Monoclinic Fr3CuAg2Sb2 from first principles

Fr3CuAg2Sb2 was modelled from Fr3Ag3Sb2 (R-3m; itself a constructed crystal) by replacing 33.3% of the Ag by Cu in an ordered pattern.

Our DFT code relaxed the cell in HSE06, with our DFT code's soft PAW datasets, plane waves to 480 eV, Gaussian smearing of 0.02 eV, and energies, forces and stresses corrected to twice the k-points along each axis by r2SCAN's change. A copy was also relaxed with r2SCAN (our DFT code) and r2SCAN+SOC (our DFT code).

Computing times, on virtual CPUs of a shared AMD EPYC server
Method | k-points | One run
HSE06 (our DFT code) | 3×3×3 | 62 s on 2 CPUs
r2SCAN (our DFT code) | 5×5×5 | 2.1 min on 1 CPU
r2SCAN+SOC (our DFT code) | 5×5×5 | 2.4 min on 4 CPUs
DD-r2SCANH (VASP) | 3×3×3 | not given
One run is the wall time to compute the 8-atom cell from scratch, at fixed geometry with those k-points, plus any analysis of its bands, orbitals and charges, which differs between methods. One run of DD-r2SCANH (VASP) leaves out the run for its permittivity. Semilocal runs correct the energies, forces and stresses of HSE06 (our DFT code) for a coarse k-mesh, and a single run's time leaves them out.

The crystal is monoclinic (C2/m). Its primitive cell in fractional coordinates:
a, b, c = 6.873, 6.873, 8.772 Å; α, β, γ = 114.47°, 114.47°, 59.88°
Cu 0 0 0.5
Ag 0.5 0 0.5
Ag 0 0.5 0.5
Sb 0.2332 0.2332 0.7273
Sb 0.7668 0.7668 0.2727
Fr 0 0 0
Fr 0.4171 0.4171 0.236
Fr 0.5829 0.5829 0.764

Property | Method and value
Band gap (eV) | HSE06 gives 1.72, r2SCAN gives 1.43, r2SCAN+SOC gives 1.42
Formation energy (eV/atom) | HSE06 gives −0.333, r2SCAN gives −0.338, r2SCAN+SOC gives −0.341
Volume per atom (Å³) | HSE06 gives 39.36, r2SCAN gives 38.55, r2SCAN+SOC gives 38.39
Bulk modulus (GPa) | HSE06 gives 15, r2SCAN gives 17
Harmonic-mean electron mass (m_e) | r2SCAN gives 0.338, r2SCAN+SOC gives 0.341
Harmonic-mean hole mass (m_e) | r2SCAN gives 0.75, r2SCAN+SOC gives 0.77

In HSE06 the gap is indirect. N12 in the program VASP disagrees on the formation energy, giving −0.164 eV/atom. PBEsol in our DFT code disagrees on the formation energy, giving −0.211 eV/atom.

At 0 K, PBEsol in our DFT code finds a vibration that is very soft or unstable.